Computed properties of La3Rh2In3 (P-62m)

La3Rh2In3 was derived from Sc3Rh2In3 (P-62m; itself a constructed crystal) by replacing Sc by La.

The geometry is from r2SCAN (our DFT code, 500 eV cutoff) under symmetry constraints. Single-point runs followed with the hybrid HSE06 (our DFT code). Values from PBEsol (our DFT code) and the machine-learned potential PET-OMAD-S follow a separate relaxation.

Computing times, on virtual CPUs of a shared AMD EPYC server
Method | k-points | One run
r2SCAN (our DFT code) | 6×6×12 | 97 s on 1 CPU
PBEsol (our DFT code) | 6×6×12 | 82 s on 1 CPU
MS2 (VASP) | 6×6×12 | not given
TM (VASP) | 6×6×12 | not given
HSE06 (our DFT code) | 5×5×10 | 68 s on 8 CPUs
HSE12s (our DFT code) | 5×5×10 | 65 s on 8 CPUs
PET-OMAD-S | n/a | under 1 s on 1 CPU
One run is the wall time to compute the 8-atom cell from scratch, at fixed geometry with those k-points, plus any analysis of its bands, orbitals and charges, which differs between methods.

HSE06 tends to make a metal's bands too wide and its moments too large, so a GGA is often nearer to measurement. The density of states is a broadened average over interpolated bands, and can be 20% or more from the value at the Fermi level itself.

The crystal is hexagonal (P-62m). Its primitive cell in fractional coordinates:
a, b, c = 7.711, 7.711, 3.989 Å; α, β, γ = 90°, 90°, 120°
La 0 0.5818 0
La 0.5818 0 0
La 0.4182 0.4182 0
Rh 0.6667 0.3333 0.5
Rh 0.3333 0.6667 0.5
In 0 0.235 0.5
In 0.235 0 0.5
In 0.765 0.765 0.5

At 0 K, PBEsol finds an imaginary vibration in a supercell of 128 atoms, which may only come from too few k-points.

Property | Method and value
Formation energy (eV/atom) | r2SCAN gives −0.718, PBEsol gives −0.620, PET-OMAD-S gives −0.676
Volume per atom (Å³) | r2SCAN gives 25.68, PBEsol gives 24.68, PET-OMAD-S gives 24.56
Bulk modulus (GPa) | PBEsol gives 75, PET-OMAD-S gives 68
Density of states at E_F (states/eV per atom) | r2SCAN gives 0.68, HSE06 gives 0.58, PBEsol gives 0.71
Shear modulus (GPa) | PBEsol gives 27, PET-OMAD-S gives 18
Debye temperature from elasticity (K) | PBEsol gives 209, PET-OMAD-S gives 172

It has no band gap in r2SCAN, and the states at the Fermi level are mainly In p and La d. It has none in HSE06 or HSE12s either. PBEsol in the program GPAW has no result, as it didn't converge within the allowed steps.